Relaxed surfaces of Zn8Ti10Sc3Ta3O40 (Pm)

Miller indices refer to the conventional cell with roughly a = 10.2 Å, b = 7.5 Å, c = 9.9 Å, beta = 90.0°. A slab's termination, or an adsorbate's site, needn't be the most stable one. Unless it was free, the lattice is the bulk crystal's, which may come from another functional.

A (100) slab (80 O, 6 Sc, 6 Ta, 20 Ti and 16 Zn atoms), relaxed in r2SCAN with the first 64 atoms held:
128
Lattice="7.5336 0 0 0 9.896 0 0 0 34.0517" pbc="T T F"
Zn 3.767 6.752 12.65
O 1.857 7.696 12.65
O 5.676 7.696 12.65
Zn 1.91 1.701 12.68
Zn 5.624 1.701 12.68
O 3.767 2.689 12.699
Zn 0 6.757 12.713
O 0 2.583 12.77
O 0 5.258 14.021
O 3.767 5.298 14.043
O 1.942 0.366 14.11
O 5.592 0.366 14.11
O 3.767 7.992 14.499
Ti 1.891 8.471 14.509
Ti 5.642 8.471 14.509
Ta 0 3.497 14.597
Ti 3.767 3.58 14.562
O 0 8.035 14.567
O 1.913 3.023 14.656
O 5.62 3.023 14.656
O 1.959 6.791 15.745
O 5.574 6.791 15.745
O 0 1.668 15.766
Ti 1.906 1.189 15.917
Ti 5.628 1.189 15.917
O 3.767 1.736 15.867
Ti 3.767 6.236 15.863
Sc 0 6.261 15.926
O 3.767 4.439 16.327
O 0 4.285 16.374
O 1.893 9.35 16.352
O 5.641 9.35 16.352
Zn 3.767 2.976 17.699
O 3.767 7.054 17.677
O 1.874 2.002 17.773
O 5.659 2.002 17.773
Zn 0 2.951 17.825
O 0 7.101 17.845
Zn 1.915 7.972 17.752
Zn 5.618 7.972 17.752
O 3.767 4.241 19.194
O 0 4.417 19.155
O 1.926 9.32 19.194
O 5.608 9.32 19.194
Ti 1.878 1.164 19.605
Ti 5.656 1.164 19.605
Sc 3.767 6.214 19.607
O 3.767 1.631 19.726
O 0 1.656 19.684
Ta 0 6.202 19.708
O 1.842 6.763 19.758
O 5.691 6.763 19.758
O 0 8.028 20.925
O 1.934 2.869 20.954
O 5.6 2.869 20.954
Ta 3.767 3.453 20.977
O 3.767 7.98 21.007
Sc 0 3.423 21.059
Ti 1.895 8.467 21.054
Ti 5.639 8.467 21.054
O 1.867 0.318 21.461
O 5.666 0.318 21.461
O 3.767 5.231 21.53
O 0 5.389 21.484
O 3.767 7.305 7.535
O 1.882 2.201 7.727
O 5.652 2.201 7.727
O 0 7.307 7.675
Zn 1.921 7.882 7.688
Zn 5.612 7.882 7.688
Zn 0 2.811 7.805
Zn 3.767 2.757 7.76
O 0 4.477 8.816
O 1.897 9.388 8.925
O 5.636 9.388 8.925
O 3.767 4.296 8.955
Sc 3.767 6.275 9.333
Ti 1.873 1.217 9.399
Ti 5.66 1.217 9.399
Ta 0 6.249 9.421
O 1.844 6.785 9.547
O 5.689 6.785 9.547
O 0 1.68 9.569
O 3.767 1.651 9.586
O 0 8.082 10.682
O 1.935 2.952 10.755
O 5.599 2.952 10.755
Ta 3.767 3.538 10.781
O 3.767 8.042 10.758
Ti 1.891 8.517 10.84
Ti 5.642 8.517 10.84
Sc 0 3.493 10.862
O 0 5.455 11.218
O 1.877 0.353 11.256
O 5.656 0.353 11.256
O 3.767 5.309 11.306
Zn 1.878 1.713 22.847
Zn 5.655 1.713 22.847
Zn 3.767 6.738 22.812
O 3.767 2.62 22.917
Zn 0 6.7 22.927
O 1.842 7.624 22.882
O 5.692 7.624 22.882
O 0 2.574 23.014
O 1.918 0.27 24.225
O 5.615 0.27 24.225
O 3.767 5.206 24.198
O 0 5.229 24.291
O 3.767 7.924 24.68
O 0 7.952 24.845
O 1.904 2.972 24.877
O 5.63 2.972 24.877
Ti 3.767 3.428 24.925
Ti 1.895 8.333 24.854
Ti 5.639 8.333 24.854
Ta 0 3.453 24.97
Ti 3.767 6.068 25.807
Ti 1.908 1.046 25.856
Ti 5.625 1.046 25.856
O 0 1.584 25.996
O 3.767 1.636 26.018
O 1.996 6.698 26.028
O 5.538 6.698 26.028
Sc 0 6.174 26.087
O 3.767 4.407 26.504
O 1.91 9.316 26.515
O 5.624 9.316 26.515
O 0 4.296 26.64

A (100) slab (80 O, 6 Sc, 6 Ta, 20 Ti and 16 Zn atoms), relaxed in r2SCAN with the first 64 atoms held:
128
Lattice="7.5336 0 0 0 9.896 0 0 0 34.0075" pbc="T T F"
Zn 3.767 3.036 12.5
O 3.767 7.115 12.478
O 1.874 2.062 12.574
O 5.659 2.062 12.574
Zn 0 3.012 12.625
O 0 7.161 12.645
Zn 1.915 8.032 12.552
Zn 5.618 8.032 12.552
O 3.767 4.302 13.995
O 0 4.478 13.956
O 1.926 9.38 13.995
O 5.608 9.38 13.995
Ti 1.878 1.224 14.406
Ti 5.656 1.224 14.406
Sc 3.767 6.274 14.407
O 0 1.716 14.484
O 3.767 1.691 14.526
Ta 0 6.262 14.508
O 1.842 6.824 14.559
O 5.691 6.824 14.559
O 0 8.088 15.725
O 1.934 2.929 15.755
O 5.6 2.929 15.755
Ta 3.767 3.513 15.777
O 3.767 8.04 15.807
Sc 0 3.483 15.859
Ti 1.895 8.527 15.854
Ti 5.639 8.527 15.854
O 1.867 0.378 16.261
O 5.666 0.378 16.261
O 3.767 5.291 16.33
O 0 5.449 16.284
Zn 1.91 1.701 17.707
Zn 5.624 1.701 17.707
O 3.767 2.689 17.727
Zn 0 6.757 17.74
Zn 3.767 6.752 17.677
O 1.857 7.696 17.678
O 5.676 7.696 17.678
O 0 2.583 17.798
O 0 5.258 19.049
O 1.942 0.366 19.137
O 5.592 0.366 19.137
O 3.767 5.298 19.071
O 3.767 7.992 19.527
Ti 1.891 8.471 19.536
Ti 5.642 8.471 19.536
Ta 0 3.497 19.625
Ti 3.767 3.58 19.59
O 0 8.035 19.595
O 1.913 3.023 19.683
O 5.62 3.023 19.683
O 0 1.668 20.794
O 1.959 6.791 20.773
O 5.574 6.791 20.773
Ti 1.906 1.189 20.945
Ti 5.628 1.189 20.945
O 3.767 1.736 20.895
Ti 3.767 6.236 20.891
Sc 0 6.261 20.954
O 0 4.285 21.402
O 3.767 4.439 21.354
O 1.893 9.35 21.379
O 5.641 9.35 21.379
O 0 2.493 7.642
O 3.767 2.589 7.637
O 1.881 7.573 7.611
O 5.652 7.573 7.611
Zn 1.92 1.939 7.692
Zn 5.613 1.939 7.692
Zn 0 6.983 7.693
Zn 3.767 6.966 7.685
O 0 5.313 8.71
O 3.767 5.346 8.77
O 1.921 0.408 8.87
O 5.613 0.408 8.87
Ti 3.767 3.635 9.312
Ti 1.892 8.519 9.299
Ti 5.642 8.519 9.299
Ta 0 3.576 9.365
O 3.767 8.114 9.427
O 1.906 3.119 9.474
O 5.628 3.119 9.474
O 0 8.123 9.453
O 0 1.733 10.569
O 1.958 6.821 10.563
O 5.576 6.821 10.563
Ti 1.9 1.24 10.739
Ti 5.634 1.24 10.739
O 3.767 1.784 10.656
Sc 0 6.323 10.749
Ti 3.767 6.284 10.708
O 0 4.347 11.146
O 3.767 4.495 11.115
O 1.885 9.425 11.173
O 5.648 9.425 11.173
Zn 3.767 2.926 22.671
O 3.767 7.051 22.713
Zn 1.874 7.906 22.728
Zn 5.66 7.906 22.728
O 1.856 2.024 22.793
O 5.678 2.024 22.793
Zn 0 2.966 22.841
O 0 7.075 22.879
O 3.767 4.314 24.108
O 1.899 9.358 24.14
O 5.634 9.358 24.14
O 0 4.412 24.221
Ti 1.875 1.241 24.721
Ti 5.658 1.241 24.721
O 3.767 1.649 24.657
O 0 1.701 24.723
Sc 3.767 6.3 24.728
O 1.83 6.765 24.758
O 5.704 6.765 24.758
Ta 0 6.198 24.906
Ta 3.767 3.547 25.797
Ti 1.898 8.583 25.815
Ti 5.636 8.583 25.815
O 1.971 2.903 26.029
O 5.563 2.903 26.029
Sc 0 3.46 26.011
O 0 8.051 26.013
O 3.767 8.077 25.996
O 1.852 0.332 26.417
O 5.682 0.332 26.417
O 3.767 5.192 26.536
O 0 5.33 26.567

A (20-1) slab (120 O, 9 Sc, 9 Ta, 30 Ti and 24 Zn atoms), relaxed in r2SCAN with the first 88 atoms held:
192
Lattice="7.5336 0 0 0 22.2248 0 0 0 29.071" pbc="T T F"
O 1.926 0.927 12.004
O 5.608 0.927 12.004
Zn 0 14.971 12.025
O 1.934 19.283 12.026
O 5.6 19.283 12.026
Zn 3.767 15.004 12.079
O 0 3.518 12.181
O 0 6.694 12.191
Sc 0 18.743 12.189
O 3.767 3.636 12.308
O 3.767 6.58 12.304
Ta 3.767 18.754 12.275
O 1.942 11.216 12.398
O 5.592 11.216 12.398
Ti 1.878 21.418 12.439
Ti 5.656 21.418 12.439
O 1.857 14.166 12.513
O 5.676 14.166 12.513
O 3.767 20.948 12.548
O 3.767 16.921 12.602
O 0 20.944 12.596
Zn 1.915 2.788 12.664
Zn 5.618 2.788 12.664
O 0 16.802 12.716
O 1.913 8.606 13.136
O 5.62 8.606 13.136
Ta 0 8.212 13.405
Sc 0 5.147 13.498
Ti 3.767 5.197 13.542
Ti 3.767 8.154 13.475
O 1.959 4.76 13.902
O 5.574 4.76 13.902
O 3.767 18.874 14.221
Zn 1.91 10.689 14.282
Zn 5.624 10.689 14.282
O 3.767 14.721 14.332
O 0 18.736 14.336
O 0 14.716 14.427
O 1.893 2.208 14.542
O 5.641 2.208 14.542
Ti 1.895 14.267 14.514
Ti 5.639 14.267 14.514
O 1.874 21.516 14.452
O 5.659 21.516 14.452
O 0 9.864 14.607
O 0 6.914 14.727
O 3.767 6.868 14.726
O 3.767 9.803 14.719
Ta 0 16.898 14.667
Sc 3.767 16.933 14.762
Zn 0 20.65 14.843
O 1.842 16.376 14.881
O 5.691 16.376 14.881
O 1.867 12.529 14.957
O 5.666 12.529 14.957
Zn 3.767 20.686 14.966
O 0 4.197 15.521
O 3.767 4.266 15.561
Ti 1.906 0.868 15.726
Ti 5.628 0.868 15.726
Ti 1.891 3.837 15.773
Ti 5.642 3.837 15.773
O 3.767 0.405 16.022
O 0 0.512 16.08
Zn 0 6.185 16.579
Zn 3.767 6.218 16.633
O 1.934 10.497 16.58
O 5.6 10.497 16.58
O 1.926 14.366 16.558
O 5.608 14.366 16.558
Sc 0 9.957 16.743
O 0 16.956 16.735
O 0 20.133 16.744
Ta 3.767 9.968 16.829
O 3.767 17.075 16.862
O 3.767 20.019 16.858
O 1.942 2.43 16.952
O 5.592 2.43 16.952
Ti 1.878 12.632 16.993
Ti 5.656 12.632 16.993
O 1.857 5.38 17.067
O 5.676 5.38 17.067
O 3.767 12.162 17.101
O 3.767 8.135 17.156
O 0 12.158 17.15
Zn 1.915 16.226 17.218
Zn 5.618 16.226 17.218
O 0 8.016 17.27
O 1.989 5.972 7.203
O 5.545 5.972 7.203
O 1.891 9.635 7.372
O 5.642 9.635 7.372
Sc 0 5.461 7.646
O 0 15.596 7.601
Ta 3.767 5.52 7.814
O 0 12.214 7.796
O 3.767 15.375 7.773
O 0 7.524 7.91
O 3.767 12.323 7.915
O 3.767 3.695 7.986
Ti 1.865 8.08 8.016
Ti 5.669 8.08 8.016
Zn 1.836 11.494 7.965
Zn 5.698 11.494 7.965
O 0 3.496 8.056
O 3.767 7.624 8.069
O 1.904 17.542 8.66
O 5.629 17.542 8.66
Sc 0 13.898 8.795
Ta 0 16.929 8.842
Ti 3.767 13.868 8.895
Ti 3.767 16.797 8.888
O 1.941 13.659 9.42
O 5.592 13.659 9.42
O 3.767 1.236 9.739
O 0 5.365 9.712
O 3.767 5.54 9.707
O 0 1.242 9.753
Zn 1.902 19.294 9.813
Zn 5.632 19.294 9.813
Ta 0 3.47 9.915
O 1.81 8.104 9.919
O 5.724 8.104 9.919
O 1.888 11.032 9.96
O 5.646 11.032 9.96
Ti 1.903 0.87 10.13
Ti 5.63 0.87 10.13
Sc 3.767 3.502 10.05
O 0 18.778 10.054
O 0 15.738 10.196
O 3.767 15.707 10.23
O 3.767 18.754 10.205
O 1.836 2.956 10.266
O 5.698 2.956 10.266
Zn 0 7.267 10.342
O 1.872 21.324 10.285
O 5.662 21.324 10.285
Zn 3.767 7.375 10.465
O 0 13.005 10.973
O 3.767 13.042 11.005
Ti 1.884 12.696 11.135
Ti 5.649 12.696 11.135
Ti 1.895 9.78 11.212
Ti 5.638 9.78 11.212
O 3.767 9.191 11.446
O 0 9.322 11.561
O 1.903 22.024 17.63
O 5.63 22.024 17.63
Sc 0 18.595 18.042
Ta 0 21.691 18.012
Ti 3.767 18.661 18.059
Ti 3.767 21.694 18.105
O 1.965 18.182 18.432
O 5.569 18.182 18.432
O 3.767 10.052 18.825
Zn 1.914 1.92 18.89
Zn 5.62 1.92 18.89
O 1.89 12.578 18.935
O 5.644 12.578 18.935
O 3.767 1.111 19.042
O 0 1.186 18.998
Ti 1.891 5.41 18.976
Ti 5.643 5.41 18.976
O 0 5.931 19.041
O 3.767 6.005 18.978
O 0 9.929 19.07
O 1.878 15.561 19.057
O 5.656 15.561 19.057
Ta 0 8.077 19.16
Sc 3.767 8.102 19.25
Zn 0 12.074 19.329
Zn 3.767 12.086 19.35
O 3.767 20.348 19.333
O 0 20.406 19.362
O 1.924 3.831 19.53
O 5.609 3.831 19.53
O 1.787 7.627 19.735
O 5.746 7.627 19.735
O 0 17.52 20.001
O 3.767 17.508 20.068
Ti 1.88 14.367 20.346
Ti 5.654 14.367 20.346
Ti 1.889 17.223 20.343
Ti 5.644 17.223 20.343
O 0 13.697 20.534
O 3.767 13.709 20.545
Zn 0 19.355 21.035
Zn 3.767 19.366 21.035
O 1.877 18.858 21.366
O 5.656 18.858 21.366
O 1.873 15.764 21.496
O 5.661 15.764 21.496

A (021) slab (120 O, 9 Sc, 9 Ta, 30 Ti and 24 Zn atoms), relaxed in r2SCAN with the first 64 atoms held:
192
Lattice="10.2274 0 0 0.1166 21.177 0 0 0 24.2228" pbc="T T F"
O 5.755 2.309 11.004
O 9.614 2.387 10.974
O 5.661 7.478 10.97
O 5.713 12.962 10.979
O 9.63 12.952 10.983
O 9.733 18.082 11.002
O 9.674 7.523 11.078
O 5.719 18.12 11.112
O 2.581 1.437 11.336
O 2.711 12.123 11.299
O 2.619 17.255 11.332
Zn 7.579 1.141 11.448
Zn 7.661 6.379 11.436
O 2.561 6.685 11.381
Zn 7.763 11.751 11.44
Zn 7.719 16.99 11.496
Ta 0.627 0.677 11.625
Ti 0.732 5.905 11.638
Ti 4.415 5.938 11.629
Sc 0.767 11.293 11.615
Ta 4.533 11.26 11.627
Ti 4.473 16.533 11.644
Ti 4.439 0.593 11.657
Ti 0.791 16.501 11.659
O 6.253 5.106 11.944
O 9.095 5.107 11.909
O 6.305 10.513 11.912
O 9.184 21.127 11.902
O 9.085 10.374 11.964
O 6.311 15.701 11.962
O 9.154 15.726 11.988
O 6.315 20.958 11.966
O 4.005 4.249 12.218
O 1.129 4.28 12.286
O 1.181 9.453 12.315
O 3.946 9.617 12.253
O 1.188 14.857 12.256
O 4.064 14.879 12.327
O 1.286 20.189 12.259
O 4.026 20.168 12.267
Ti 5.808 3.483 12.549
Ti 9.496 3.496 12.573
Sc 5.845 8.669 12.613
Ta 9.627 8.703 12.6
Ti 5.866 14.087 12.59
Ti 9.555 14.08 12.563
Ti 5.841 19.281 12.605
Sc 9.585 19.281 12.604
Zn 2.567 3.021 12.72
Zn 2.629 8.223 12.783
Zn 2.626 13.628 12.769
Zn 2.624 18.816 12.781
O 7.659 2.724 12.871
O 7.759 7.873 12.916
O 7.717 13.306 12.854
O 7.65 18.506 12.899
O 0.608 1.875 13.13
O 4.536 1.773 13.191
O 4.476 7.018 13.242
O 4.594 12.382 13.247
O 0.666 12.5 13.225
O 0.746 17.623 13.235
O 4.466 17.647 13.226
O 0.606 6.99 13.252
O 5.546 1.027 7.548
O 9.733 5.96 7.461
O 2.674 10.303 7.47
O 9.949 11.622 7.511
O 5.744 16.493 7.5
O 9.939 16.712 7.51
O 2.807 20.999 7.451
O 9.471 0.838 7.574
O 5.471 6.135 7.573
O 5.755 11.312 7.588
O 2.538 5.095 7.678
O 2.648 15.688 7.732
O 6.328 19.745 8.018
Sc 0.839 20.641 8.025
O 9.206 9.213 8.065
Ta 0.828 10.073 8.07
Zn 7.615 15.595 8.101
Ta 4.537 20.699 8.125
Zn 7.828 21.014 8.079
O 6.236 3.796 8.237
Ti 0.705 4.74 8.164
Ti 4.293 4.762 8.194
Zn 7.716 5.048 8.17
O 6.208 8.924 8.225
Ti 4.438 9.947 8.166
Zn 7.606 10.289 8.159
O 9.118 14.361 8.152
Ti 0.884 15.332 8.18
Ti 4.486 15.3 8.193
O 9.138 19.513 8.249
O 9.077 3.712 8.321
O 6.298 14.199 8.264
O 1.061 2.911 8.624
O 4.081 13.469 8.647
O 1.17 8.282 8.69
O 4.118 18.895 8.737
O 1.106 13.606 8.836
O 1.231 18.788 8.823
O 4.03 3.005 8.871
Sc 9.544 7.36 8.909
O 3.992 8.29 8.857
Ti 5.811 12.621 8.928
Ti 9.54 12.797 8.898
Sc 5.915 17.959 8.934
Ti 9.531 2.095 8.952
Ti 5.821 2.221 8.976
Ti 5.724 7.312 8.985
Ta 9.711 17.917 8.988
O 7.761 11.92 9.335
O 7.603 1.372 9.392
O 7.586 6.604 9.353
Zn 2.535 7.169 9.446
O 7.847 17.116 9.38
Zn 2.508 2.091 9.501
Zn 2.599 12.651 9.451
Zn 2.735 17.841 9.469
O 0.987 10.974 9.642
O 0.723 0.529 9.683
O 0.747 5.705 9.711
O 4.281 5.724 9.724
O 4.432 10.993 9.675
O 0.754 16.249 9.738
O 4.483 16.253 9.731
O 4.383 0.379 9.761
O 5.657 3.769 14.416
O 9.595 3.714 14.464
O 9.613 8.882 14.542
O 5.935 14.295 14.476
O 9.566 14.3 14.475
O 5.85 19.433 14.521
O 5.669 8.968 14.566
O 9.569 19.515 14.592
Zn 7.619 12.679 14.707
Zn 7.684 17.962 14.745
O 2.648 2.867 14.835
O 2.621 8.022 14.823
Zn 7.768 2.354 14.9
O 2.577 13.396 14.862
O 2.561 18.631 14.874
Zn 7.733 7.655 15.029
Ta 4.523 2.062 15.238
Ta 0.658 12.64 15.244
Sc 0.692 2.049 15.341
Ti 0.677 7.296 15.287
Ti 4.43 7.357 15.266
Ti 4.503 12.535 15.328
Ti 0.772 17.833 15.288
Ti 4.501 17.928 15.275
O 9.119 1.067 15.411
O 6.264 1.232 15.385
O 6.248 6.487 15.414
O 9.131 11.77 15.39
O 9.186 16.993 15.381
O 6.202 11.693 15.484
O 6.245 17.037 15.534
O 9.173 6.548 15.721
O 1.149 5.617 15.813
Zn 2.652 4.495 15.9
Ti 5.899 4.747 15.939
O 3.93 0.477 16.002
Ti 9.546 4.662 16.012
O 3.937 10.994 16.037
O 1.208 11.051 16.021
Zn 2.663 15.007 15.978
Ti 5.888 15.241 16.01
Ti 9.462 15.273 16.012
O 1.164 16.217 16
O 4.086 16.253 15.97
O 4.067 5.738 16.052
Ti 5.795 9.882 16.077
Ta 9.62 20.498 16.147
Zn 2.556 9.546 16.182
Sc 9.541 9.927 16.198
Zn 2.698 20.179 16.188
Sc 5.946 20.541 16.152
O 1.086 0.251 16.264
O 7.639 4.159 16.265
O 7.541 9.374 16.454
O 7.707 14.908 16.52
O 4.676 13.852 16.627
O 4.726 3.313 16.66
O 0.791 8.54 16.672
O 4.531 8.58 16.718
O 0.431 13.868 16.681
O 0.533 18.972 16.744
O 4.461 19.136 16.659
O 0.326 3.403 16.808
O 7.881 20.212 16.815

A (201) slab (120 O, 9 Sc, 9 Ta, 30 Ti and 24 Zn atoms), relaxed in r2SCAN with the first 88 atoms held:
192
Lattice="7.5336 0 0 0 22.3318 0 0 0 29.0222" pbc="T T F"
O 0 9.788 11.784
O 3.767 9.946 11.812
O 3.767 13.942 11.815
Zn 1.91 17.98 11.848
Zn 5.624 17.98 11.848
O 0 13.949 11.895
O 1.874 7.117 11.982
O 5.659 7.117 11.982
Ti 1.891 14.363 12.043
Ti 5.642 14.363 12.043
O 1.926 4.174 12.064
O 5.608 4.174 12.064
Ti 3.767 11.756 12.223
Sc 0 11.749 12.29
O 0 18.723 12.333
O 3.767 18.849 12.318
O 3.767 21.802 12.268
O 0 21.963 12.3
Zn 3.767 8.017 12.362
O 1.959 12.303 12.372
O 5.574 12.303 12.372
Zn 0 7.938 12.463
O 1.942 16.138 12.508
O 5.592 16.138 12.508
O 0 2.233 13.011
O 3.767 2.153 13.062
Ti 1.878 5.533 13.227
Ti 5.656 5.533 13.227
Ti 1.895 2.565 13.327
Ti 5.639 2.565 13.327
O 0 5.935 13.522
O 3.767 5.893 13.548
Zn 3.767 0.152 14.135
O 1.893 14.301 14.084
O 5.641 14.301 14.084
Zn 0 0.127 14.193
O 3.767 11.653 14.211
O 1.913 18.25 14.21
O 5.62 18.25 14.21
O 3.767 8.457 14.271
O 0 8.632 14.317
O 0 11.618 14.381
Ta 0 18.698 14.376
Ti 3.767 18.788 14.382
O 1.867 3.931 14.489
O 5.666 3.931 14.489
Ti 1.906 16.042 14.491
Ti 5.628 16.042 14.491
O 1.857 0.991 14.567
O 5.676 0.991 14.567
O 0 16.537 14.577
Zn 1.915 12.434 14.697
Zn 5.618 12.434 14.697
O 3.767 16.551 14.698
O 0 20.527 14.67
O 3.767 20.552 14.708
O 1.934 6.431 15.207
O 5.6 6.431 15.207
Ta 3.767 6.94 15.495
Sc 3.767 10.022 15.541
Sc 0 6.876 15.554
Ta 0 9.965 15.625
O 1.842 10.441 15.927
O 5.691 10.441 15.927
O 3.767 0.407 16.347
O 0 18.585 16.316
O 3.767 18.743 16.344
O 0 0.414 16.427
Zn 1.91 4.445 16.38
Zn 5.624 4.445 16.38
O 1.874 15.915 16.514
O 5.659 15.915 16.514
Ti 1.891 0.828 16.575
Ti 5.642 0.828 16.575
O 1.926 12.972 16.597
O 5.608 12.972 16.597
O 3.767 5.314 16.85
O 3.767 8.267 16.8
O 0 8.429 16.832
Sc 0 20.547 16.822
Ti 3.767 20.554 16.755
O 0 5.188 16.865
Zn 3.767 16.814 16.894
O 1.959 21.1 16.904
O 5.574 21.1 16.904
O 1.942 2.603 17.04
O 5.592 2.603 17.04
Zn 0 16.735 16.995
O 1.875 17.508 7.548
O 5.658 17.508 7.548
O 1.875 20.571 7.683
O 5.658 20.571 7.683
Zn 3.767 21.064 7.957
Zn 0 21.12 8.064
O 0 15.469 8.49
O 3.767 15.47 8.501
Ti 1.878 16.095 8.719
Ti 5.656 16.095 8.719
Ti 1.87 18.934 8.69
Ti 5.664 18.934 8.69
O 3.767 19.23 9.053
O 0 19.271 9.07
O 1.907 5.64 9.503
O 5.626 5.64 9.503
O 1.886 9.498 9.464
O 5.648 9.498 9.464
Zn 0 13.829 9.701
Zn 3.767 13.835 9.686
O 3.767 21.961 9.698
O 0 22.196 9.705
O 3.767 2.992 9.867
O 0 7.766 9.908
Ta 0 9.874 9.919
O 0 11.715 9.943
O 0 2.926 10.003
Ti 3.767 9.946 9.952
O 3.767 11.709 10.01
O 1.869 17.309 9.993
O 5.665 17.309 9.993
Zn 1.932 3.684 10.1
Zn 5.602 3.684 10.1
Ti 1.9 7.202 10.077
Ti 5.634 7.202 10.077
O 3.767 7.817 10.061
O 1.873 14.351 10.067
O 5.661 14.351 10.067
O 1.94 19.912 10.681
O 5.593 19.912 10.681
Sc 3.767 1.294 10.93
Ta 0 1.227 11.027
Ta 3.767 20.482 10.982
Sc 0 20.424 11.058
O 1.843 1.592 11.452
O 5.691 1.592 11.452
O 0 11.069 17.484
O 3.767 10.946 17.601
Ti 1.883 11.501 17.813
Ti 5.65 11.501 17.813
Ti 1.873 14.407 17.837
Ti 5.661 14.407 17.837
O 3.767 14.704 18.029
O 0 14.754 18.003
Zn 3.767 9.08 18.595
O 1.904 0.77 18.731
O 5.629 0.77 18.731
Zn 0 8.962 18.683
O 3.767 20.496 18.713
O 1.909 4.687 18.832
O 5.625 4.687 18.832
O 3.767 17.306 18.784
O 0 17.507 18.826
Ti 1.92 2.544 18.883
Ti 5.613 2.544 18.883
O 0 20.564 18.858
O 1.787 9.812 19.046
O 5.747 9.812 19.046
O 1.854 12.768 19.045
O 5.68 12.768 19.045
Ta 0 5.15 19.107
Ti 3.767 5.216 19.134
O 0 2.956 19.211
O 3.767 7.068 19.216
Zn 1.897 21.067 19.152
Zn 5.637 21.067 19.152
O 3.767 2.934 19.302
O 0 7.036 19.274
O 1.907 15.379 19.6
O 5.626 15.379 19.6
Ta 3.767 15.665 20.101
Sc 3.767 18.696 20.129
Sc 0 15.649 20.25
Ta 0 18.717 20.191
O 1.806 19.455 20.413
O 5.728 19.455 20.413
O 3.767 9.227 20.72
O 3.767 5.367 20.93
Ti 1.878 9.708 20.949
Ti 5.655 9.708 20.949
O 0 5.179 20.957
O 0 9.202 21.046
Ti 3.767 7.232 21.113
Zn 1.822 13.137 21.053
Zn 5.711 13.137 21.053
O 3.767 13.988 21.084
O 0 13.915 21.21
Sc 0 7.156 21.349
O 3.767 17.05 21.315
O 0 17.353 21.412
O 1.943 11.259 21.618
O 5.59 11.259 21.618
O 2.025 7.668 21.696
O 5.509 7.668 21.696

A (10-1) slab (80 O, 6 Sc, 6 Ta, 20 Ti and 16 Zn atoms), relaxed in r2SCAN with the first 53 atoms held:
128
Lattice="7.5336 0 0 0 14.1894 0 0 0 29.172" pbc="T T F"
O 3.767 13.914 11.79
O 1.913 1.91 11.928
O 5.62 1.91 11.928
Ta 0 1.624 12.309
Zn 1.91 4.251 12.344
Zn 5.624 4.251 12.344
Ti 3.767 1.592 12.394
O 1.867 6.21 12.393
O 5.666 6.21 12.393
O 0 10.974 12.656
O 3.767 11.127 12.739
O 0 3.574 12.918
O 3.767 3.552 13.043
O 1.926 8.464 13.32
O 5.608 8.464 13.32
Zn 1.915 10.438 13.348
Zn 5.618 10.438 13.348
Sc 0 12.94 13.381
Ti 3.767 13.002 13.407
O 1.959 12.703 13.888
O 5.574 12.703 13.888
O 0 0.818 13.978
O 3.767 0.775 13.991
Ti 1.878 6.961 14.289
Ti 5.656 6.961 14.289
O 3.767 6.551 14.542
O 1.934 4.807 14.583
O 5.6 4.807 14.583
O 0 6.563 14.589
Sc 0 4.347 14.91
Ta 3.767 4.386 14.988
O 1.893 10.491 15.312
O 5.641 10.491 15.312
O 0 12.689 15.601
O 3.767 12.768 15.618
O 3.767 2.755 15.886
Zn 0 0.722 15.966
Zn 3.767 0.771 16.006
O 0 2.678 16.032
Ti 1.891 12.429 15.956
Ti 5.642 12.429 15.956
O 1.874 7.701 16.163
O 5.659 7.701 16.163
O 1.857 0.117 16.686
O 5.676 0.117 16.686
O 3.767 5.124 16.792
Zn 0 7.005 16.812
O 0 5.03 16.946
Zn 3.767 7.079 16.916
Ti 1.906 9.602 16.864
Ti 5.628 9.602 16.864
O 3.767 9.259 17.293
O 0 9.378 17.314
O 2.023 11.131 7.117
O 5.51 11.131 7.117
Sc 0 10.96 7.719
Ta 3.767 10.94 7.84
O 1.883 3.195 8.177
O 5.65 3.195 8.177
O 0 5.46 8.448
O 3.767 5.463 8.431
O 3.767 9.311 8.659
Ti 1.888 4.902 8.835
Ti 5.645 4.902 8.835
O 0 9.369 8.82
Zn 0 7.38 9.04
Zn 3.767 7.365 9.069
O 1.86 0.343 9.287
O 5.674 0.343 9.287
O 3.767 11.911 9.433
O 0 11.811 9.537
Ti 1.901 2.163 9.702
Ti 5.632 2.163 9.702
O 1.878 7.004 9.654
O 5.656 7.004 9.654
Zn 0 13.869 9.715
Zn 3.767 13.95 9.789
O 3.767 1.996 10.185
O 0 2.095 10.219
O 1.927 4.173 10.424
O 5.606 4.173 10.424
Ta 0 10.25 10.695
Sc 3.767 10.316 10.837
O 1.84 9.909 11.028
O 5.694 9.909 11.028
O 0 8.215 11.216
O 3.767 8.184 11.2
Ti 1.904 7.713 11.444
Ti 5.63 7.713 11.444
O 0 13.957 11.661
O 1.937 11.521 17.513
O 5.597 11.521 17.513
Ta 0 3.412 17.852
Sc 3.767 3.461 17.916
O 1.837 2.855 18.112
O 5.697 2.855 18.112
O 3.767 1.17 18.268
O 0 1.179 18.365
Ti 1.89 0.878 18.5
Ti 5.643 0.878 18.5
O 0 7.137 18.783
O 3.767 7.043 18.865
O 1.905 9.226 19.007
O 5.629 9.226 19.007
Ta 0 9.037 19.495
Ti 3.767 9.036 19.544
Zn 1.919 11.55 19.496
Zn 5.615 11.55 19.496
O 0 4.131 19.718
O 1.901 13.603 19.702
O 5.633 13.603 19.702
O 3.767 4.201 19.762
O 3.767 10.897 19.932
O 0 10.977 19.883
Zn 1.94 3.816 20.408
Zn 5.594 3.816 20.408
O 1.902 1.838 20.53
O 5.632 1.838 20.53
Sc 0 6.239 20.53
Ti 3.767 6.304 20.496
O 1.993 5.703 20.984
O 5.541 5.703 20.984
O 3.767 8.079 21.082
O 0 8.174 21.112
Ti 1.887 0.285 21.341
Ti 5.646 0.285 21.341
O 0 0.111 21.854
O 3.767 0.1 21.868
